Relaxed structures from a DFT study of these cases:
- a single Ru adatom on hydroxylated α-Al2O3(0001), with 15.3 bridging OH per nm²
- a 2-atom Ru cluster on hydroxylated α-Al2O3(0001), with 15.3 bridging OH per nm²
- a 3-atom Ru cluster on hydroxylated α-Al2O3(0001), with 15.3 bridging OH per nm²
- a 4-atom Ru cluster on hydroxylated α-Al2O3(0001), with 15.3 bridging OH per nm²
- a 5-atom Ru cluster on hydroxylated α-Al2O3(0001), with 15.3 bridging OH per nm²
- a 6-atom Ru cluster on hydroxylated α-Al2O3(0001), with 15.3 bridging OH per nm²

They can include metastable forms and reference structures, such as a clean host or a free molecule. Learned potentials proposed many of the starting structures, and made any amorphous part.

A slab (Al49H21O84Ru, net moment 4 μB), relaxed in rev-vdW-DF2 with the first 35 atoms held:
155
Lattice="12.5758 0 0 -6.2879 10.891 0 0 0 26" pbc="T T F"
Al 0.001 0 2
Al 8.085 1.556 2
Al 3.594 3.112 2
Al -0.897 4.668 2
Al 7.187 6.224 2
Al 2.696 7.78 2
Al -1.796 9.336 2
O 11.002 0.59 2.137
O 1.299 1.069 2.137
O 3.871 1.453 2.137
O 6.511 2.146 2.137
O 9.383 2.625 2.137
O -0.621 3.009 2.137
O 2.019 3.702 2.137
O 4.892 4.181 2.137
O 7.464 4.565 2.137
O -2.472 5.258 2.137
O 0.401 5.737 2.137
O 2.972 6.121 2.137
O 5.612 6.814 2.137
O -4.091 7.293 2.137
O -1.519 7.677 2.137
O 1.121 8.369 2.137
O 3.994 8.848 2.137
O 6.565 9.233 2.137
O -3.37 9.925 2.137
O -0.498 10.404 2.137
O 2.074 10.788 2.137
Al 5.39 1.038 3.002
Al 0.899 2.594 3.002
Al 8.984 4.149 3.002
Al 4.492 5.705 3.002
Al 0.001 7.261 3.002
Al -4.49 8.817 3.002
Al 3.594 10.373 3.002
Al 2.695 0.519 3.301
Al 10.779 2.075 3.3
Al 6.288 3.63 3.3
Al 1.798 5.188 3.3
Al -2.693 6.744 3.3
Al 5.39 8.299 3.301
Al 0.899 9.854 3.301
O 4.271 0.064 4.301
O 6.787 0.556 4.297
O 9.598 0.939 4.302
O -0.218 1.623 4.3
O 2.296 2.112 4.295
O 5.106 2.489 4.297
O 7.866 3.179 4.303
O 10.381 3.67 4.299
O 0.615 4.045 4.295
O 3.375 4.736 4.296
O 5.892 5.223 4.298
O 8.7 5.601 4.303
O -1.116 6.29 4.3
O 1.402 6.784 4.297
O 4.213 7.158 4.298
O 6.971 7.844 4.304
O -3.093 8.334 4.301
O -0.281 8.714 4.298
O 2.479 9.404 4.301
O 4.993 9.894 4.297
O -4.773 10.267 4.299
Al 8.079 1.553 5.182
Al 3.592 3.111 5.177
Al -0.896 4.668 5.173
Al 7.184 6.22 5.179
Al 2.701 7.782 5.182
Al -1.794 9.333 5.181
Al -6.285 10.889 5.176
Al 5.38 1.035 5.643
Al 0.899 2.593 5.636
Al 8.978 4.153 5.637
Al 4.489 5.707 5.638
Al 0.008 7.267 5.638
Al -4.493 8.812 5.644
Al 3.59 10.375 5.644
O 8.361 0.128 6.504
O 11.187 0.487 6.506
O 1.111 0.959 6.503
O 3.856 1.672 6.5
O 6.691 2.032 6.504
O 9.192 2.538 6.518
O -0.624 3.232 6.502
O 2.202 3.598 6.494
O 4.699 4.072 6.495
O 7.46 4.778 6.517
O -2.286 5.145 6.514
O 0.23 5.632 6.494
O 2.977 6.352 6.501
O 5.801 6.701 6.504
O 8.309 7.174 6.519
O -1.516 7.901 6.498
O 1.308 8.266 6.507
O 3.815 8.747 6.507
O 6.561 9.449 6.506
O -3.19 9.807 6.511
O -0.685 10.299 6.508
Al 2.694 0.51 7.446
Al 10.77 2.084 7.423
Al 6.253 3.612 7.429
Al 1.823 5.199 7.442
Al -2.67 6.741 7.422
Al 0.901 9.859 7.444
Al 5.395 8.29 7.45
Al 12.551 0.008 7.768
Al 8.066 1.583 7.787
Al 3.549 3.129 7.773
Al -0.856 4.699 7.763
Al 7.167 6.229 7.771
Al 2.677 7.811 7.782
Al -1.821 9.355 7.781
O 9.62 1.134 8.625
O 2.393 2.005 8.64
H 0.433 2.153 8.61
O 5.08 2.624 8.614
O 0.667 4.205 8.605
O 6.004 5.115 8.645
O 4.22 7.318 8.631
O -0.278 8.868 8.63
O -4.777 10.419 8.631
O 6.93 0.45 8.672
H 4.811 0.618 8.724
O -0.38 1.586 8.661
O 7.584 3.082 8.71
O -1.948 3.575 8.733
O 3.189 4.664 8.679
H 3.962 5.272 8.701
O 8.716 5.684 8.675
O -1.308 6.213 8.667
O 1.536 6.68 8.658
H -0.552 6.843 8.719
O 6.782 7.75 8.694
O -2.954 8.198 8.67
H 7.532 8.386 8.724
O 2.279 9.337 8.689
O 5.126 9.789 8.665
H 3.038 9.961 8.721
O -2.229 10.876 8.691
H 8.18 3.846 8.802
H 9.82 4.105 8.889
H 7.316 0.18 9.521
H 2.674 1.786 9.542
H 5.278 2.835 9.537
H 6.282 4.871 9.541
H 1.877 6.391 9.519
H -2.543 7.929 9.508
H -0.106 9.123 9.548
H 5.464 9.557 9.545
H 9.811 1.363 9.566
H 0.778 4.356 9.56
H 8.828 6.08 9.555
H 4.38 7.568 9.551
H -4.621 10.67 9.553
Ru -1.068 2.608 10.717

A slab (Al49H21O84Ru2, net moment 4 μB), relaxed in r2SCAN+rVV10 with the first 35 atoms held:
156
Lattice="12.5758 0 0 -6.2879 10.891 0 0 0 26" pbc="T T F"
Al 0.001 0 2
Al 8.085 1.556 2
Al 3.594 3.112 2
Al -0.897 4.668 2
Al 7.187 6.224 2
Al 2.696 7.78 2
Al -1.796 9.336 2
O 11.002 0.59 2.137
O 1.299 1.069 2.137
O 3.871 1.453 2.137
O 6.511 2.146 2.137
O 9.383 2.625 2.137
O -0.621 3.009 2.137
O 2.019 3.702 2.137
O 4.892 4.181 2.137
O 7.464 4.565 2.137
O -2.472 5.258 2.137
O 0.401 5.737 2.137
O 2.972 6.121 2.137
O 5.612 6.814 2.137
O -4.091 7.293 2.137
O -1.519 7.677 2.137
O 1.121 8.369 2.137
O 3.994 8.848 2.137
O 6.565 9.233 2.137
O -3.37 9.925 2.137
O -0.498 10.404 2.137
O 2.074 10.788 2.137
Al 5.39 1.038 3.002
Al 0.899 2.594 3.002
Al 8.984 4.149 3.002
Al 4.492 5.705 3.002
Al 0.001 7.261 3.002
Al -4.49 8.817 3.002
Al 3.594 10.373 3.002
Al 2.695 0.52 3.28
Al 10.781 2.076 3.28
Al 6.289 3.631 3.278
Al 1.797 5.186 3.279
Al -2.693 6.742 3.279
Al 5.392 8.299 3.278
Al 0.898 9.855 3.278
O 4.274 0.066 4.276
O 6.788 0.56 4.273
O 9.599 0.931 4.281
O -0.217 1.62 4.284
O 2.296 2.116 4.278
O 5.104 2.49 4.275
O 7.869 3.176 4.277
O 10.383 3.671 4.278
O 0.614 4.045 4.279
O 3.378 4.734 4.28
O 5.891 5.228 4.275
O 8.701 5.599 4.277
O -1.113 6.288 4.282
O 1.399 6.784 4.278
O 4.209 7.159 4.279
O 6.97 7.846 4.283
O -3.092 8.338 4.276
O -0.283 8.712 4.28
O 2.48 9.399 4.277
O 4.994 9.896 4.281
O -4.777 10.266 4.283
Al 2.695 7.779 5.14
Al -1.797 9.335 5.149
Al 0.002 0.001 5.161
Al 8.083 1.556 5.15
Al 3.593 3.111 5.155
Al -0.896 4.666 5.159
Al 7.192 6.219 5.15
Al 5.384 1.044 5.605
Al 0.897 2.596 5.615
Al 8.984 4.146 5.613
Al 4.491 5.699 5.606
Al -0.003 7.259 5.613
Al -4.492 8.816 5.612
Al 3.593 10.381 5.606
O 8.35 0.107 6.453
O 11.192 0.465 6.488
O 1.116 0.964 6.468
O 3.87 1.681 6.459
O 6.695 2.032 6.459
O 9.198 2.512 6.459
O -0.62 3.232 6.468
O 2.204 3.594 6.47
O 4.708 4.075 6.462
O 7.463 4.786 6.459
O -2.285 5.143 6.468
O 0.218 5.634 6.472
O 2.973 6.348 6.457
O 5.797 6.697 6.463
O 8.302 7.184 6.463
O -1.517 7.902 6.468
O 1.307 8.261 6.475
O 3.815 8.757 6.471
O 6.561 9.454 6.482
O -3.187 9.812 6.464
O -0.694 10.302 6.454
Al 2.708 0.526 7.391
Al 10.783 2.076 7.401
Al 6.292 3.626 7.394
Al 1.798 5.186 7.401
Al -2.69 6.736 7.394
Al 5.398 8.278 7.365
Al 0.865 9.861 7.368
Al 0.001 0.033 7.742
Al 8.06 1.575 7.719
Al 3.576 3.139 7.728
Al -0.919 4.684 7.736
Al 7.17 6.228 7.722
Al 2.696 7.778 7.697
Al -1.827 9.352 7.72
O 9.61 1.075 8.521
H 2.99 10.042 8.507
O 6.944 0.437 8.6
H 4.837 0.6 8.646
O -0.417 1.549 8.634
O 2.451 2.007 8.606
O 5.117 2.655 8.563
O 7.661 3.093 8.618
O 10.519 3.552 8.6
O 0.626 4.224 8.578
O 3.175 4.664 8.621
O 6.032 5.113 8.597
O 8.71 5.764 8.564
O -1.323 6.21 8.63
O 1.568 6.689 8.619
O 4.236 7.366 8.568
O 6.799 7.772 8.61
O -2.952 8.223 8.604
H 7.596 8.334 8.602
O -0.28 8.9 8.59
O 2.306 9.344 8.595
O -4.737 10.446 8.564
O -2.207 10.88 8.619
H 0.328 2.173 8.673
H 8.418 3.701 8.658
H 3.931 5.274 8.669
H -0.572 6.825 8.678
O 5.262 9.777 8.769
H 5.887 9.239 9.29
H 2.822 1.738 9.449
H 7.291 0.215 9.479
H 9.732 1.129 9.48
H 5.299 2.869 9.478
H -1.747 3.264 9.462
H 0.786 4.467 9.49
H 6.372 4.858 9.458
H 8.878 5.981 9.481
H 1.962 6.42 9.456
H 4.292 7.694 9.48
H -2.588 7.953 9.451
H -0.196 9.276 9.472
H -4.561 10.67 9.478
Ru 2.457 9.217 10.769
Ru 4.328 10.205 10.917

A slab (Al49H21O84Ru2, net moment 4 μB), relaxed in r2SCAN+rVV10 with the first 35 atoms held:
156
Lattice="12.5758 0 0 -6.2879 10.891 0 0 0 26" pbc="T T F"
Al 0.001 0 2
Al 8.085 1.556 2
Al 3.594 3.112 2
Al -0.897 4.668 2
Al 7.187 6.224 2
Al 2.696 7.78 2
Al -1.796 9.336 2
O 11.002 0.59 2.137
O 1.299 1.069 2.137
O 3.871 1.453 2.137
O 6.511 2.146 2.137
O 9.383 2.625 2.137
O -0.621 3.009 2.137
O 2.019 3.702 2.137
O 4.892 4.181 2.137
O 7.464 4.565 2.137
O -2.472 5.258 2.137
O 0.401 5.737 2.137
O 2.972 6.121 2.137
O 5.612 6.814 2.137
O -4.091 7.293 2.137
O -1.519 7.677 2.137
O 1.121 8.369 2.137
O 3.994 8.848 2.137
O 6.565 9.233 2.137
O -3.37 9.925 2.137
O -0.498 10.404 2.137
O 2.074 10.788 2.137
Al 5.39 1.038 3.002
Al 0.899 2.594 3.002
Al 8.984 4.149 3.002
Al 4.492 5.705 3.002
Al 0.001 7.261 3.002
Al -4.49 8.817 3.002
Al 3.594 10.373 3.002
Al 2.694 0.521 3.28
Al 10.779 2.075 3.28
Al 6.288 3.631 3.283
Al 1.798 5.186 3.282
Al -2.695 6.741 3.281
Al 5.39 8.298 3.283
Al 0.901 9.855 3.28
O 4.272 0.063 4.279
O 6.787 0.558 4.278
O 9.596 0.933 4.276
O -0.218 1.623 4.276
O 2.298 2.115 4.276
O 5.105 2.487 4.28
O 7.868 3.179 4.281
O 10.381 3.672 4.276
O 0.614 4.046 4.278
O 3.378 4.733 4.281
O 5.891 5.225 4.28
O 8.699 5.604 4.282
O -1.115 6.29 4.283
O 1.4 6.782 4.278
O 4.211 7.155 4.279
O 6.972 7.845 4.285
O -3.091 8.34 4.281
O -0.283 8.71 4.278
O 2.479 9.399 4.28
O 4.993 9.893 4.276
O -4.772 10.268 4.283
Al 12.573 0.002 5.145
Al -1.793 9.336 5.131
Al 8.086 1.555 5.153
Al 3.593 3.111 5.157
Al -0.898 4.664 5.151
Al 7.185 6.221 5.156
Al 2.701 7.776 5.153
Al 5.391 1.043 5.611
Al 0.894 2.6 5.609
Al 8.977 4.147 5.613
Al 4.491 5.701 5.618
Al 0.008 7.256 5.609
Al -4.497 8.821 5.615
Al 3.589 10.371 5.611
O 1.104 0.964 6.449
O 8.36 0.123 6.46
O 11.182 0.478 6.459
O 3.866 1.663 6.463
O 6.697 2.036 6.466
O 9.198 2.52 6.464
O -0.626 3.234 6.46
O 2.206 3.586 6.464
O 4.707 4.068 6.47
O 7.466 4.795 6.471
O -2.29 5.144 6.467
O 0.214 5.628 6.465
O 2.971 6.343 6.463
O 5.8 6.702 6.469
O 8.306 7.2 6.478
O -1.526 7.894 6.462
O 1.306 8.258 6.464
O 3.808 8.741 6.463
O 6.562 9.456 6.464
O -3.186 9.81 6.493
O -0.68 10.294 6.458
Al 2.668 0.534 7.371
Al 10.779 2.074 7.39
Al 6.291 3.629 7.405
Al 1.802 5.181 7.392
Al -2.697 6.729 7.371
Al 5.387 8.295 7.396
Al 0.922 9.857 7.395
Al 12.542 0.015 7.71
Al 8.064 1.579 7.727
Al 3.574 3.126 7.738
Al -0.917 4.683 7.725
Al 7.163 6.247 7.734
Al 2.674 7.796 7.726
Al -1.773 9.329 7.674
O 6.921 0.451 8.589
O 9.605 1.101 8.562
O -0.427 1.539 8.612
O 2.449 1.986 8.59
H 0.326 2.153 8.644
O 5.117 2.642 8.561
O 7.665 3.098 8.628
O -2.051 3.562 8.604
O 0.622 4.209 8.561
O 3.165 4.65 8.625
O 6.04 5.111 8.607
O 8.718 5.812 8.578
O -1.314 6.226 8.611
O 1.537 6.668 8.598
H -0.531 6.806 8.622
O 4.212 7.32 8.567
O 6.752 7.765 8.633
O -0.253 8.883 8.557
O 2.281 9.323 8.62
O 5.133 9.78 8.603
O -4.778 10.458 8.581
O -2.172 10.873 8.61
H 4.858 0.622 8.663
H 8.424 3.704 8.662
H 3.917 5.265 8.662
O -2.861 8.276 8.731
H 7.48 8.401 8.706
H 3.035 9.934 8.654
H -2.323 7.792 9.375
H 7.215 0.207 9.47
H 9.78 1.31 9.479
H 2.717 1.749 9.496
H 5.253 2.772 9.501
H -1.694 3.288 9.452
H 0.818 4.388 9.48
H 6.37 4.833 9.464
H 8.858 6.067 9.49
H 1.883 6.402 9.453
H 4.386 7.553 9.478
H -0.121 9.114 9.479
H 5.496 9.529 9.456
H -4.735 10.833 9.478
Ru -2.745 10.146 10.507
Ru 3.5 0.788 11.991

A slab (Al49H21O84Ru2, net moment 4 μB), relaxed in r2SCAN+rVV10 with the first 35 atoms held:
156
Lattice="12.5758 0 0 -6.2879 10.891 0 0 0 26" pbc="T T F"
Al 0.001 0 2
Al 8.085 1.556 2
Al 3.594 3.112 2
Al -0.897 4.668 2
Al 7.187 6.224 2
Al 2.696 7.78 2
Al -1.796 9.336 2
O 11.002 0.59 2.137
O 1.299 1.069 2.137
O 3.871 1.453 2.137
O 6.511 2.146 2.137
O 9.383 2.625 2.137
O -0.621 3.009 2.137
O 2.019 3.702 2.137
O 4.892 4.181 2.137
O 7.464 4.565 2.137
O -2.472 5.258 2.137
O 0.401 5.737 2.137
O 2.972 6.121 2.137
O 5.612 6.814 2.137
O -4.091 7.293 2.137
O -1.519 7.677 2.137
O 1.121 8.369 2.137
O 3.994 8.848 2.137
O 6.565 9.233 2.137
O -3.37 9.925 2.137
O -0.498 10.404 2.137
O 2.074 10.788 2.137
Al 5.39 1.038 3.002
Al 0.899 2.594 3.002
Al 8.984 4.149 3.002
Al 4.492 5.705 3.002
Al 0.001 7.261 3.002
Al -4.49 8.817 3.002
Al 3.594 10.373 3.002
Al 2.695 0.519 3.281
Al 10.78 2.075 3.283
Al 6.29 3.631 3.282
Al 1.797 5.185 3.281
Al -2.694 6.742 3.283
Al 5.393 8.299 3.281
Al 0.897 9.856 3.28
O 4.274 0.067 4.276
O 6.789 0.559 4.276
O 9.596 0.931 4.28
O -0.216 1.623 4.281
O 2.296 2.117 4.277
O 5.105 2.49 4.278
O 7.869 3.176 4.281
O 10.383 3.669 4.28
O 0.614 4.048 4.282
O 3.377 4.734 4.282
O 5.891 5.227 4.278
O 8.701 5.599 4.279
O -1.112 6.289 4.284
O 1.399 6.784 4.281
O 4.208 7.154 4.277
O 6.971 7.844 4.28
O -3.091 8.338 4.276
O -0.281 8.712 4.282
O 2.476 9.399 4.279
O 4.991 9.894 4.278
O -4.776 10.268 4.277
Al 2.699 7.78 5.13
Al -1.8 9.337 5.146
Al 0.003 0 5.154
Al 8.085 1.555 5.157
Al 3.593 3.109 5.153
Al -0.899 4.665 5.157
Al 7.192 6.221 5.154
Al 5.385 1.045 5.61
Al 0.893 2.592 5.614
Al 8.982 4.146 5.618
Al 4.499 5.7 5.61
Al -0.006 7.264 5.615
Al -4.496 8.816 5.613
Al 3.596 10.377 5.61
O 8.357 0.106 6.462
O 11.189 0.481 6.463
O 1.114 0.964 6.464
O 3.865 1.677 6.461
O 6.697 2.03 6.465
O 9.198 2.512 6.47
O -0.619 3.238 6.471
O 2.201 3.588 6.468
O 4.705 4.073 6.466
O 7.462 4.787 6.463
O -2.285 5.146 6.47
O 0.221 5.643 6.478
O 2.965 6.337 6.461
O 5.796 6.702 6.465
O 8.3 7.185 6.464
O -1.522 7.901 6.466
O 1.305 8.255 6.491
O 3.811 8.737 6.457
O 6.563 9.457 6.462
O -3.189 9.813 6.461
O -0.692 10.3 6.452
Al 2.695 0.518 7.392
Al 10.782 2.072 7.405
Al 6.293 3.625 7.394
Al 1.794 5.175 7.377
Al -2.697 6.739 7.397
Al 5.411 8.3 7.398
Al 0.873 9.87 7.367
Al 12.556 0.022 7.727
Al 8.066 1.571 7.738
Al 3.574 3.128 7.726
Al -0.922 4.689 7.735
Al 7.165 6.241 7.727
Al 2.716 7.769 7.672
Al -1.829 9.351 7.712
O 6.945 0.429 8.597
H 4.818 0.601 8.645
O 9.609 1.085 8.557
O -0.419 1.541 8.628
O 2.441 2.005 8.606
O 5.113 2.653 8.564
O 7.656 3.094 8.627
O -2.048 3.555 8.607
O 0.631 4.252 8.579
O 3.175 4.668 8.614
O 6.029 5.112 8.599
H 3.952 5.255 8.63
O 8.704 5.764 8.568
O -1.331 6.208 8.634
O 4.233 7.327 8.56
O 6.77 7.767 8.621
O -2.948 8.225 8.605
O -0.281 8.9 8.582
O 2.327 9.323 8.601
O 5.12 9.787 8.586
H 3.075 9.959 8.637
O -4.768 10.435 8.563
O -2.22 10.875 8.615
H 0.339 2.148 8.662
H 8.409 3.708 8.664
O 1.616 6.719 8.716
H -0.597 6.838 8.701
H 7.522 8.381 8.657
H 2.135 6.265 9.395
H 7.236 0.186 9.492
H 9.751 1.189 9.501
H 2.798 1.733 9.454
H 5.305 2.843 9.481
H -1.719 3.273 9.463
H 0.776 4.501 9.492
H 6.373 4.85 9.456
H 8.875 5.997 9.48
H 4.35 7.569 9.483
H -2.584 7.967 9.456
H -0.235 9.272 9.477
H 5.386 9.553 9.478
H -4.596 10.644 9.48
Ru 1.821 8.646 10.521
Ru 2.142 10.139 12.009

A slab (Al49H21O84Ru2, net moment 4 μB), relaxed in r2SCAN+rVV10 with the first 35 atoms held:
156
Lattice="12.5758 0 0 -6.2879 10.891 0 0 0 26" pbc="T T F"
Al 0.001 0 2
Al 8.085 1.556 2
Al 3.594 3.112 2
Al -0.897 4.668 2
Al 7.187 6.224 2
Al 2.696 7.78 2
Al -1.796 9.336 2
O 11.002 0.59 2.137
O 1.299 1.069 2.137
O 3.871 1.453 2.137
O 6.511 2.146 2.137
O 9.383 2.625 2.137
O -0.621 3.009 2.137
O 2.019 3.702 2.137
O 4.892 4.181 2.137
O 7.464 4.565 2.137
O -2.472 5.258 2.137
O 0.401 5.737 2.137
O 2.972 6.121 2.137
O 5.612 6.814 2.137
O -4.091 7.293 2.137
O -1.519 7.677 2.137
O 1.121 8.369 2.137
O 3.994 8.848 2.137
O 6.565 9.233 2.137
O -3.37 9.925 2.137
O -0.498 10.404 2.137
O 2.074 10.788 2.137
Al 5.39 1.038 3.002
Al 0.899 2.594 3.002
Al 8.984 4.149 3.002
Al 4.492 5.705 3.002
Al 0.001 7.261 3.002
Al -4.49 8.817 3.002
Al 3.594 10.373 3.002
Al 2.695 0.519 3.283
Al 10.78 2.073 3.281
Al 6.287 3.63 3.282
Al 1.8 5.187 3.28
Al -2.695 6.745 3.279
Al 5.39 8.299 3.283
Al 0.899 9.855 3.282
O 4.275 0.064 4.28
O 6.788 0.558 4.28
O 9.596 0.937 4.282
O -0.217 1.621 4.281
O 2.296 2.115 4.276
O 5.106 2.487 4.279
O 7.869 3.177 4.283
O 10.379 3.672 4.276
O 0.614 4.044 4.273
O 3.377 4.733 4.278
O 5.892 5.225 4.278
O 8.697 5.598 4.282
O -1.113 6.29 4.275
O 1.401 6.786 4.276
O 4.21 7.156 4.278
O 6.971 7.845 4.281
O -3.092 8.336 4.28
O -0.284 8.712 4.279
O 2.48 9.402 4.281
O 4.992 9.897 4.278
O -4.775 10.267 4.279
Al -0.896 4.668 5.128
Al 8.082 1.554 5.155
Al 3.594 3.11 5.152
Al 7.18 6.222 5.154
Al 2.702 7.78 5.155
Al -1.796 9.336 5.155
Al -6.287 10.888 5.156
Al 5.382 1.035 5.618
Al 0.9 2.59 5.61
Al 8.974 4.153 5.604
Al 4.491 5.706 5.614
Al 0.01 7.269 5.602
Al -4.497 8.819 5.613
Al 3.59 10.371 5.615
O 0.229 5.633 6.45
O 8.363 0.127 6.47
O 11.179 0.481 6.471
O 1.107 0.962 6.466
O 3.859 1.672 6.46
O 6.693 2.033 6.472
O 9.19 2.535 6.48
O -0.629 3.231 6.453
O 2.201 3.593 6.459
O 4.7 4.071 6.46
O 7.46 4.777 6.476
O -2.273 5.158 6.458
O 2.975 6.349 6.462
O 5.803 6.697 6.466
O 8.299 7.175 6.462
O -1.515 7.894 6.462
O 1.31 8.262 6.463
O 3.813 8.742 6.466
O 6.562 9.457 6.466
O -3.187 9.807 6.468
O -0.686 10.293 6.469
Al 2.691 0.513 7.398
Al 10.773 2.069 7.385
Al 6.26 3.619 7.395
Al 1.824 5.191 7.401
Al -2.695 6.753 7.353
Al 5.401 8.293 7.398
Al 0.9 9.849 7.396
Al 12.547 0.033 7.733
Al 8.055 1.57 7.731
Al 3.55 3.127 7.725
Al -0.846 4.68 7.669
Al 7.18 6.228 7.731
Al 2.683 7.803 7.728
Al -1.822 9.352 7.736
H 9.715 4.149 8.468
O 0.646 4.207 8.544
O 6.927 0.43 8.601
O 9.597 1.148 8.588
O -0.448 1.574 8.615
O 2.42 1.998 8.595
O 5.078 2.643 8.558
O -2.047 3.625 8.599
O 3.179 4.659 8.615
O 6.034 5.113 8.595
H 3.931 5.272 8.643
O 8.755 5.701 8.56
O -1.247 6.237 8.61
O 1.531 6.678 8.58
H -0.483 6.851 8.552
O 4.221 7.324 8.568
O 6.779 7.749 8.623
O -2.964 8.198 8.572
O -0.279 8.866 8.569
O 2.272 9.32 8.627
O 5.138 9.782 8.605
O -4.78 10.439 8.574
O -2.232 10.867 8.631
H 4.804 0.597 8.664
H 0.304 2.189 8.667
O 7.563 3.04 8.67
H 7.525 8.371 8.656
H 3.026 9.932 8.671
H 8.154 3.739 8.956
H 7.283 0.174 9.455
H 9.756 1.454 9.484
H 2.753 1.76 9.463
H 5.282 2.834 9.473
H 0.681 4.427 9.485
H 6.27 4.911 9.502
H 9.009 5.899 9.489
H 1.772 6.428 9.476
H 4.382 7.544 9.485
H -2.755 7.934 9.478
H -0.104 9.083 9.485
H 5.485 9.528 9.464
H -4.604 10.669 9.487
Ru -1.644 3.809 10.755
Ru -1.486 5.926 10.791

A slab (Al49H21O84Ru2, net moment 4 μB), relaxed in r2SCAN+rVV10 with the first 35 atoms held:
156
Lattice="12.5758 0 0 -6.2879 10.891 0 0 0 26" pbc="T T F"
Al 0.001 0 2
Al 8.085 1.556 2
Al 3.594 3.112 2
Al -0.897 4.668 2
Al 7.187 6.224 2
Al 2.696 7.78 2
Al -1.796 9.336 2
O 11.002 0.59 2.137
O 1.299 1.069 2.137
O 3.871 1.453 2.137
O 6.511 2.146 2.137
O 9.383 2.625 2.137
O -0.621 3.009 2.137
O 2.019 3.702 2.137
O 4.892 4.181 2.137
O 7.464 4.565 2.137
O -2.472 5.258 2.137
O 0.401 5.737 2.137
O 2.972 6.121 2.137
O 5.612 6.814 2.137
O -4.091 7.293 2.137
O -1.519 7.677 2.137
O 1.121 8.369 2.137
O 3.994 8.848 2.137
O 6.565 9.233 2.137
O -3.37 9.925 2.137
O -0.498 10.404 2.137
O 2.074 10.788 2.137
Al 5.39 1.038 3.002
Al 0.899 2.594 3.002
Al 8.984 4.149 3.002
Al 4.492 5.705 3.002
Al 0.001 7.261 3.002
Al -4.49 8.817 3.002
Al 3.594 10.373 3.002
Al 2.696 0.518 3.281
Al 10.779 2.075 3.279
Al 6.288 3.63 3.281
Al 1.798 5.188 3.281
Al -2.693 6.744 3.281
Al 5.39 8.298 3.281
Al 0.898 9.854 3.282
O 4.273 0.063 4.282
O 6.786 0.557 4.276
O 9.597 0.938 4.281
O -0.216 1.623 4.277
O 2.296 2.115 4.275
O 5.104 2.487 4.279
O 7.868 3.178 4.282
O 10.381 3.673 4.281
O 0.614 4.044 4.276
O 3.378 4.735 4.277
O 5.892 5.226 4.279
O 8.699 5.6 4.285
O -1.116 6.289 4.282
O 1.401 6.785 4.279
O 4.211 7.158 4.278
O 6.974 7.843 4.284
O -3.092 8.336 4.282
O -0.283 8.712 4.279
O 2.481 9.403 4.281
O 4.993 9.896 4.276
O -4.774 10.265 4.278
Al 0.004 -0.001 5.14
Al 8.076 1.552 5.151
Al 3.593 3.112 5.152
Al -0.895 4.669 5.15
Al 7.184 6.221 5.153
Al 2.701 7.781 5.156
Al -1.794 9.333 5.156
Al 5.378 1.035 5.617
Al 0.904 2.593 5.602
Al 8.977 4.157 5.607
Al 4.491 5.708 5.611
Al 0.007 7.267 5.613
Al -4.491 8.81 5.617
Al 3.59 10.373 5.614
O 8.361 0.131 6.462
O 11.192 0.487 6.458
O 1.11 0.956 6.458
O 3.856 1.673 6.466
O 6.692 2.031 6.465
O 9.191 2.539 6.474
O -0.622 3.233 6.46
O 2.206 3.597 6.451
O 4.699 4.072 6.456
O 7.461 4.78 6.477
O -2.286 5.137 6.485
O 0.225 5.631 6.459
O 2.979 6.353 6.462
O 5.801 6.7 6.467
O 8.308 7.173 6.479
O -1.516 7.899 6.463
O 1.309 8.264 6.467
O 3.814 8.747 6.469
O 6.559 9.445 6.462
O -3.191 9.805 6.475
O -0.685 10.299 6.468
Al 10.767 2.086 7.346
Al 2.694 0.506 7.415
Al 6.255 3.614 7.384
Al 1.824 5.2 7.391
Al -2.672 6.739 7.384
Al 5.392 8.288 7.414
Al 0.901 9.86 7.397
Al 8.067 1.585 7.73
Al 3.554 3.126 7.724
Al -0.86 4.694 7.724
Al 7.168 6.233 7.719
Al 2.677 7.811 7.731
Al -1.819 9.355 7.731
Al 6.273 10.875 7.695
H 0.486 2.135 8.444
O 9.63 1.143 8.547
O 0.672 4.221 8.537
O 6.948 0.455 8.613
O -0.335 1.601 8.551
O 2.393 2.012 8.567
O 5.086 2.641 8.557
O 7.604 3.089 8.639
O 3.184 4.658 8.616
O 6.017 5.114 8.584
H 3.948 5.259 8.644
O 8.712 5.702 8.615
O -1.315 6.202 8.617
O 1.547 6.679 8.596
O 4.215 7.336 8.58
O 6.773 7.746 8.63
O -2.944 8.198 8.607
O -0.277 8.886 8.573
O 2.274 9.333 8.624
O 5.131 9.802 8.597
O -4.786 10.442 8.581
O -2.23 10.871 8.627
H 4.795 0.61 8.669
O -1.9 3.537 8.702
H 8.191 3.853 8.68
H -0.567 6.822 8.67
H 7.504 8.385 8.68
H 3.031 9.942 8.651
H 9.868 4.014 8.921
H 7.315 0.185 9.459
H 9.812 1.295 9.49
H 2.544 1.822 9.497
H 5.268 2.831 9.477
H 0.82 4.303 9.482
H 6.282 4.878 9.475
H 8.816 6.092 9.487
H 1.876 6.396 9.452
H 4.379 7.588 9.489
H -2.568 7.958 9.457
H -0.109 9.126 9.484
H 5.415 9.655 9.505
H -4.723 10.694 9.51
Ru -0.854 2.241 10.485
Ru 0.027 1.007 11.989
